Relaxed crystal structures

PtSn3O5 (P-3m1), relaxed in r2SCAN+rVV10:
{"group": "P-3m1", "cell": {"a": 3.193, "c": 28.396}, "sites": [["Pt", "2d", "1/3", "2/3", 0.0373], ["Sn", "2c", 0, 0, 0.1054], ["Sn", "2c", 0, 0, 0.2636], ["Sn", "2c", 0, 0, 0.4212], ["O", "2d", "1/3", "2/3", 0.2287], ["O", "2d", "1/3", "2/3", 0.3864], ["O", "2d", "1/3", "2/3", 0.5441], ["O", "2d", "1/3", "2/3", 0.7018], ["O", "2d", "1/3", "2/3", 0.8585]]}

PtSn3O5 (P21/c), relaxed in r2SCAN+rVV10:
{"group": "P2_1/c", "cell": {"a": 35.616, "b": 4.738, "c": 5.695, "beta": 95.59}, "sites": [["Sn", "2a", 0, 0, 0], ["Sn", "2b", 0.5, 0, 0], ["Sn", "4e", 0.075, -0.0001, 0.7328], ["Sn", "4e", 0.15, 0, 0.4657], ["Sn", "4e", 0.2251, -0.0006, 0.199], ["Sn", "4e", 0.3001, 0.0005, 0.9324], ["Sn", "4e", 0.3758, -0.0035, 0.6601], ["O", "4e", 0.023, 0.3053, 0.2242], ["O", "4e", 0.0981, 0.3048, 0.9573], ["O", "4e", 0.1733, 0.3036, 0.6912], ["O", "4e", 0.2486, 0.2999, 0.427], ["O", "4e", 0.3246, 0.293, 0.1665], ["O", "4e", 0.052, 0.6947, 0.5086], ["O", "4e", 0.127, 0.6952, 0.2412], ["O", "4e", 0.2019, 0.6968, 0.9732], ["O", "4e", 0.2767, 0.7002, 0.704], ["O", "4e", 0.351, 0.7048, 0.4317], ["Pt", "4e", 0.4304, 0.254, 0.9416], ["Pt", "4e", 0.446, 0.757, 0.7058]]}

PtSn3O5 (P2/m), relaxed in r2SCAN+rVV10:
{"group": "P2/m", "cell": {"a": 62.71, "b": 3.223, "c": 4.646, "beta": 90.36}, "sites": [["Sn", "1a", 0, 0, 0], ["Sn", "1d", 0.5, 0, 0], ["Sn", "2n", 0.0382, 0.5, 0.5032], ["Sn", "2m", 0.0764, 0, 0.0065], ["Sn", "2n", 0.1147, 0.5, 0.5097], ["Sn", "2m", 0.1529, 0, 0.0131], ["Sn", "2n", 0.1911, 0.5, 0.5162], ["Sn", "2m", 0.2293, 0, 0.0197], ["Sn", "2n", 0.2675, 0.5, 0.5224], ["Sn", "2m", 0.3057, 0, 0.0268], ["Sn", "2n", 0.3439, 0.5, 0.5275], ["Sn", "2m", 0.3827, 0, 0.0392], ["Sn", "2n", 0.4426, 0.5, 0.4947], ["O", "2m", 0.0238, 0, 0.3031], ["O", "2m", 0.1002, 0, 0.3094], ["O", "2m", 0.1767, 0, 0.3159], ["O", "2m", 0.2531, 0, 0.3237], ["O", "2m", 0.3288, 0, 0.3392], ["O", "2m", 0.0527, 0, 0.7032], ["O", "2m", 0.1292, 0, 0.7094], ["O", "2m", 0.2057, 0, 0.7152], ["O", "2m", 0.2824, 0, 0.7187], ["O", "2m", 0.3603, 0, 0.7071], ["O", "2n", 0.062, 0.5, 0.2043], ["O", "2n", 0.1385, 0.5, 0.211], ["O", "2n", 0.2149, 0.5, 0.2171], ["O", "2n", 0.2911, 0.5, 0.2202], ["O", "2n", 0.3656, 0.5, 0.1988], ["O", "2n", 0.0145, 0.5, 0.8024], ["O", "2n", 0.091, 0.5, 0.8092], ["O", "2n", 0.1675, 0.5, 0.8161], ["O", "2n", 0.244, 0.5, 0.8241], ["O", "2n", 0.321, 0.5, 0.8374], ["Pt", "2m", 0.4096, 0, 0.5194], ["Pt", "2n", 0.4166, 0.5, 1.0046], ["Pt", "2n", 0.4655, 0.5, 0.9963], ["Pt", "2m", 0.4762, 0, 0.4977]]}

PtSn3O5 (Pc), relaxed in r2SCAN+rVV10:
{"group": "Pc", "cell": {"a": 8.785, "b": 5.406, "c": 5.483, "beta": 84.81}, "sites": [["Sn", "2a", 0, -0.352, 0], ["Sn", "2a", 0.3186, 0.2333, 0.9073], ["Sn", "2a", 0.6564, 0.2076, 0.265], ["O", "2a", -0.1499, 0.5559, 0.3178], ["O", "2a", 0.5295, 0.0518, 1.0037], ["O", "2a", 0.5871, 0.4528, 0.5616], ["O", "2a", 0.1489, 0.5345, 0.6994], ["O", "2a", 0.4221, 0.537, 0.1046], ["Pt", "2a", 0.8885, 0.9394, 0.4251]]}

PtSn3O5 (Pc), relaxed in r2SCAN+rVV10:
{"group": "Pc", "cell": {"a": 9.395, "b": 4.768, "c": 5.67, "beta": 79.27}, "sites": [["Sn", "2a", 0, 0.7499, 0], ["Sn", "2a", 0.29, 0.748, 0.5844], ["Sn", "2a", 0.5796, 0.7583, 0.1753], ["O", "2a", 0.0836, 0.06, 0.176], ["O", "2a", 0.372, 0.0628, 0.762], ["O", "2a", 0.6636, 0.0895, 0.3399], ["O", "2a", 0.195, 0.4507, 0.3986], ["O", "2a", 0.4869, 0.4377, 0.0033], ["Pt", "2a", 0.8057, 0.4309, 0.2026]]}

PtSn3O5 (C2/c), relaxed in r2SCAN+rVV10:
{"group": "C2/c", "cell": {"a": 69.354, "b": 4.793, "c": 5.691, "beta": 91.11}, "sites": [["Pt", "8f", 0.018, 0.0864, 0.3891], ["Pt", "8f", 0.0338, 0.4142, 0.0524], ["Sn", "4c", 0.25, 0.25, 0], ["Sn", "4e", 0, 0.6163, 0.25], ["Sn", "8f", 0.0587, 0.238, 0.376], ["Sn", "8f", 0.0975, 0.2538, 0.7036], ["Sn", "8f", 0.1355, 0.2489, 0.0288], ["Sn", "8f", 0.1737, 0.2503, 0.3523], ["Sn", "8f", 0.2119, 0.2499, 0.6762], ["O", "8f", 0.0709, 0.0598, 0.6745], ["O", "8f", 0.0853, 0.4449, 0.4124], ["O", "8f", 0.1089, 0.0572, 0.9985], ["O", "8f", 0.1239, 0.4448, 0.7354], ["O", "8f", 0.1471, 0.0576, 0.3234], ["O", "8f", 0.1621, 0.4423, 0.0577], ["O", "8f", 0.1852, 0.0581, 0.6473], ["O", "8f", 0.2003, 0.4421, 0.3814], ["O", "8f", 0.2234, 0.0582, 0.9712], ["O", "8f", 0.2384, 0.4419, 0.705]]}

PtSn3O5 (C2/c), relaxed in r2SCAN+rVV10:
{"group": "C2/c", "cell": {"a": 70.854, "b": 4.742, "c": 5.691, "beta": 91.06}, "sites": [["Sn", "4c", 0.25, 0.25, 0], ["Sn", "4e", 0, 0.2417, 0.25], ["Sn", "8f", 0.2875, 0.2499, 0.6954], ["Sn", "8f", 0.3251, 0.25, 0.3909], ["Sn", "8f", 0.3626, 0.2495, 0.0868], ["Sn", "8f", 0.4001, 0.2502, 0.7829], ["Sn", "8f", 0.438, 0.2481, 0.4725], ["O", "8f", 0.2615, 0.5557, 0.2123], ["O", "8f", 0.2991, 0.5552, 0.9081], ["O", "8f", 0.3367, 0.5539, 0.6046], ["O", "8f", 0.3744, 0.5503, 0.3029], ["O", "8f", 0.4124, 0.5429, 0.0048], ["O", "8f", 0.276, 0.9443, 0.4831], ["O", "8f", 0.3136, 0.9447, 0.1782], ["O", "8f", 0.351, 0.9463, 0.8729], ["O", "8f", 0.3885, 0.9498, 0.5665], ["O", "8f", 0.4257, 0.9539, 0.2569], ["Pt", "8f", 0.4655, 0.5034, 0.7336], ["Pt", "8f", 0.4727, 0.0044, 0.4889]]}

PtSn3O5 (Cm), relaxed in r2SCAN+rVV10:
{"group": "Cm", "cell": {"a": 124.172, "b": 3.217, "c": 4.683, "beta": 92.25}, "sites": [["Sn", "2a", 0, 0, 0], ["Sn", "2a", 0.0385, 0, 0.0401], ["Sn", "2a", 0.0769, 0, 0.0801], ["Sn", "2a", 0.1154, 0, 0.1203], ["Sn", "2a", 0.1538, 0, 0.1607], ["Sn", "2a", 0.1925, 0, 0.2035], ["Sn", "2a", 0.9615, 0, 0.9599], ["Sn", "2a", 0.9231, 0, 0.9199], ["Sn", "2a", 0.8846, 0, 0.8797], ["Sn", "2a", 0.8462, 0, 0.8389], ["Sn", "2a", 0.8075, 0, 0.791], ["Sn", "2a", 0.5192, 0, 0.52], ["Sn", "2a", 0.5577, 0, 0.56], ["Sn", "2a", 0.5961, 0, 0.6001], ["Sn", "2a", 0.6346, 0, 0.6399], ["Sn", "2a", 0.673, 0, 0.6791], ["Sn", "2a", 0.4808, 0, 0.48], ["Sn", "2a", 0.4423, 0, 0.44], ["Sn", "2a", 0.4039, 0, 0.4], ["Sn", "2a", 0.3654, 0, 0.3602], ["Sn", "2a", 0.327, 0, 0.3216], ["Sn", "2a", 0.7252, 0, 0.4349], ["Sn", "2a", 0.747, 0, -0.0872], ["Sn", "2a", 0.2778, 0, 0.293], ["O", "2a", 0.0119, 0, 0.3154], ["O", "2a", 0.0503, 0, 0.3554], ["O", "2a", 0.0888, 0, 0.3954], ["O", "2a", 0.1272, 0, 0.4363], ["O", "2a", 0.1655, 0, 0.4817], ["O", "2a", 0.0266, 0, 0.7246], ["O", "2a", 0.0651, 0, 0.7644], ["O", "2a", 0.1035, 0, 0.804], ["O", "2a", 0.1421, 0, 0.8423], ["O", "2a", 0.181, 0, 0.8715], ["O", "2a", 0.9881, 0, 0.6847], ["O", "2a", 0.9496, 0, 0.6448], ["O", "2a", 0.9112, 0, 0.6048], ["O", "2a", 0.8727, 0, 0.5635], ["O", "2a", 0.8346, 0, 0.5141], ["O", "2a", 0.9734, 0, 0.2756], ["O", "2a", 0.9349, 0, 0.2357], ["O", "2a", 0.8964, 0, 0.1963], ["O", "2a", 0.8578, 0, 0.1593], ["O", "2a", 0.8185, 0, 0.1379], ["O", "2a", 0.5311, 0, 0.2294], ["O", "2a", 0.5696, 0, 0.2695], ["O", "2a", 0.608, 0, 0.3093], ["O", "2a", 0.6464, 0, 0.3471], ["O", "2a", 0.6843, 0, 0.3693], ["O", "2a", 0.5073, 0, 0.8106], ["O", "2a", 0.5458, 0, 0.8509], ["O", "2a", 0.5843, 0, 0.8912], ["O", "2a", 0.6228, 0, 0.9323], ["O", "2a", 0.6614, 0, 0.9768], ["O", "2a", 0.4689, 0, 0.7704], ["O", "2a", 0.4304, 0, 0.7303], ["O", "2a", 0.3919, 0, 0.6905], ["O", "2a", 0.3536, 0, 0.6541], ["O", "2a", 0.3162, 0, 0.6447], ["O", "2a", 0.4926, 0, 0.1892], ["O", "2a", 0.4542, 0, 0.149], ["O", "2a", 0.4157, 0, 0.1085], ["O", "2a", 0.3771, 0, 0.0669], ["O", "2a", 0.3384, 0, 0.0194], ["Pt", "2a", 0.2091, 0, 0.5877], ["Pt", "2a", 0.7083, 0, 0.0477], ["Pt", "2a", 0.2291, 0, 0.9472], ["Pt", "2a", 0.2431, 0, 0.4532], ["Pt", "2a", 0.7614, 0, 0.3282], ["Pt", "2a", 0.2649, 0, -0.1948], ["Pt", "2a", 0.2902, 0, 0.7991], ["Pt", "2a", 0.7945, 0, 0.2925]]}

PtSn3O5 (Pm), relaxed in r2SCAN+rVV10:
{"group": "Pm", "cell": {"a": 61.719, "b": 3.207, "c": 4.707, "beta": 92.6}, "sites": [["Sn", "1a", 0, 0, 0], ["Sn", "1a", 0.0773, 0, 0.0459], ["Sn", "1a", 0.1545, 0, 0.0919], ["Sn", "1a", 0.2318, 0, 0.1379], ["Sn", "1a", 0.309, 0, 0.1843], ["Sn", "1a", 0.3867, 0, 0.2326], ["Sn", "1a", 0.9227, 0, 0.9541], ["Sn", "1a", 0.8455, 0, 0.9082], ["Sn", "1a", 0.7682, 0, 0.8624], ["Sn", "1a", 0.6908, 0, 0.8173], ["Sn", "1a", 0.6108, 0, 0.7919], ["Sn", "1b", 0.0386, 0.5, 0.523], ["Sn", "1b", 0.1159, 0.5, 0.5689], ["Sn", "1b", 0.1932, 0.5, 0.6148], ["Sn", "1b", 0.2704, 0.5, 0.6605], ["Sn", "1b", 0.3476, 0.5, 0.7056], ["Sn", "1b", 0.9614, 0.5, 0.477], ["Sn", "1b", 0.8841, 0.5, 0.4311], ["Sn", "1b", 0.8068, 0.5, 0.3851], ["Sn", "1b", 0.7295, 0.5, 0.3388], ["Sn", "1b", 0.6522, 0.5, 0.2912], ["Sn", "1b", 0.4528, 0.5, 0.4658], ["Sn", "1b", 0.4965, 0.5, 0.9595], ["Sn", "1a", 0.5605, 0, 0.244], ["O", "1a", 0.0238, 0, 0.318], ["O", "1a", 0.1011, 0, 0.3637], ["O", "1a", 0.1784, 0, 0.4097], ["O", "1a", 0.2556, 0, 0.4564], ["O", "1a", 0.3324, 0, 0.5075], ["O", "1a", 0.0535, 0, 0.7279], ["O", "1a", 0.1308, 0, 0.7736], ["O", "1a", 0.2081, 0, 0.819], ["O", "1a", 0.2856, 0, 0.8631], ["O", "1a", 0.3638, 0, 0.8986], ["O", "1a", 0.9762, 0, 0.6821], ["O", "1a", 0.8989, 0, 0.6364], ["O", "1a", 0.8215, 0, 0.5912], ["O", "1a", 0.744, 0, 0.5478], ["O", "1a", 0.6657, 0, 0.5111], ["O", "1a", 0.9465, 0, 0.2722], ["O", "1a", 0.8692, 0, 0.2262], ["O", "1a", 0.792, 0, 0.1796], ["O", "1a", 0.7149, 0, 0.1302], ["O", "1a", 0.6389, 0, 0.0636], ["O", "1b", 0.0624, 0.5, 0.2334], ["O", "1b", 0.1397, 0.5, 0.2795], ["O", "1b", 0.217, 0.5, 0.3252], ["O", "1b", 0.2941, 0.5, 0.3688], ["O", "1b", 0.3702, 0.5, 0.3981], ["O", "1b", 0.0149, 0.5, 0.8127], ["O", "1b", 0.0922, 0.5, 0.8588], ["O", "1b", 0.1695, 0.5, 0.9051], ["O", "1b", 0.2468, 0.5, 0.9521], ["O", "1b", 0.3245, 0.5, 1.0026], ["O", "1b", 0.9376, 0.5, 0.7666], ["O", "1b", 0.8602, 0.5, 0.7202], ["O", "1b", 0.7828, 0.5, 0.6728], ["O", "1b", 0.705, 0.5, 0.6209], ["O", "1b", 0.6248, 0.5, 0.55], ["O", "1b", 0.9851, 0.5, 0.1872], ["O", "1b", 0.9078, 0.5, 0.1412], ["O", "1b", 0.8306, 0.5, 0.0955], ["O", "1b", 0.7534, 0.5, 0.0513], ["O", "1b", 0.6767, 0.5, 0.0132], ["Pt", "1a", 0.4202, 0, 0.617], ["Pt", "1b", 0.4187, 0.5, 0.0771], ["Pt", "1a", 0.4604, 0, 0.9785], ["Pt", "1a", 0.4886, 0, 0.4853], ["Pt", "1b", 0.5271, 0.5, 0.3628], ["Pt", "1a", 0.5308, 0, 0.8338], ["Pt", "1b", 0.5713, 0.5, 0.6954], ["Pt", "1b", 0.5951, 0.5, 0.1945]]}

PtSn3O5 (P2/c), relaxed in r2SCAN+rVV10:
{"group": "P2/c", "cell": {"a": 4.706, "b": 38.075, "c": 5.241, "beta": 89.92}, "sites": [["Pt", "4g", 0.2455, 0.0846, 0.3916], ["Pt", "4g", 0.2456, 0.1146, 0.889], ["Sn", "2e", 0, 0.1505, 0.25], ["Sn", "2e", 0, 0.2994, 0.25], ["Sn", "2e", 0, 0.4496, 0.25], ["Sn", "2e", 0, 0.6002, 0.25], ["Sn", "2e", 0, 0.751, 0.25], ["Sn", "2e", 0, 0.9523, 0.25], ["Sn", "2f", 0.5, 0.0264, 0.25], ["Sn", "2f", 0.5, 0.2247, 0.25], ["Sn", "2f", 0.5, 0.3744, 0.25], ["Sn", "2f", 0.5, 0.5249, 0.25], ["Sn", "2f", 0.5, 0.6755, 0.25], ["Sn", "2f", 0.5, 0.8266, 0.25], ["O", "4g", 0.2306, 0.2586, 0.4224], ["O", "4g", 0.2306, 0.4086, 0.4215], ["O", "4g", 0.2308, 0.4408, 0.9215], ["O", "4g", 0.2317, 0.29, 0.9219], ["O", "4g", 0.2626, 0.0128, 0.9212], ["O", "4g", 0.268, 0.2142, 0.9208], ["O", "4g", 0.2647, 0.1849, 0.4204], ["O", "4g", 0.2689, 0.3654, 0.9218], ["O", "4g", 0.2693, 0.4839, 0.4217], ["O", "4g", 0.2694, 0.3335, 0.4219]]}
